Relaxed surfaces of Pd9Ge2Si2Te4 (Cm)

Miller indices refer to the conventional cell with roughly a = 6.6 Å, b = 11.5 Å, c = 9.6 Å, beta = 104.4°. A slab's termination, or an adsorbate's site, needn't be the most stable one. Unless it was free, the lattice is the bulk crystal's, which may come from another functional.

A (001) slab (4 Ge, 18 Pd, 4 Si and 8 Te atoms), relaxed in r2SCAN with the first 12 atoms held:
34
Lattice="6.544 0 0 3.2559 5.6766 0 0 0 30.9729" pbc="T T F"
Pd 4.057 0.134 12.387
Si 5.261 2.214 12.372
Pd 7.665 2.225 12.387
Pd 4.056 4.296 12.37
Te 1.975 0.329 14.024
Te 8.532 4.127 14.024
Te 4.007 0.693 16.949
Te 7.205 2.545 16.949
Pd 6.058 0.838 18.616
Pd 2.755 2.362 18.574
Si 3.973 4.438 18.595
Pd 6.38 4.462 18.574
Te 2 0.316 7.148
Te 8.531 4.099 7.148
Pd 4.072 0.122 8.782
Si 5.265 2.208 8.796
Pd 7.668 2.205 8.782
Pd 4.057 4.293 8.785
Ge 1.995 0.315 10.591
Pd 6.126 0.721 10.59
Pd 3.544 2.207 10.576
Pd 6.122 3.701 10.576
Ge 8.534 4.103 10.591
Pd 1.582 0.247 20.398
Ge 3.99 0.65 20.384
Ge 7.251 2.539 20.384
Pd 4.837 2.948 20.366
Pd 8.798 4.427 20.398
Pd 6.056 0.842 22.184
Pd 2.792 2.342 22.186
Si 3.977 4.432 22.172
Pd 6.379 4.42 22.186
Te 3.987 0.636 23.821
Te 7.265 2.535 23.821
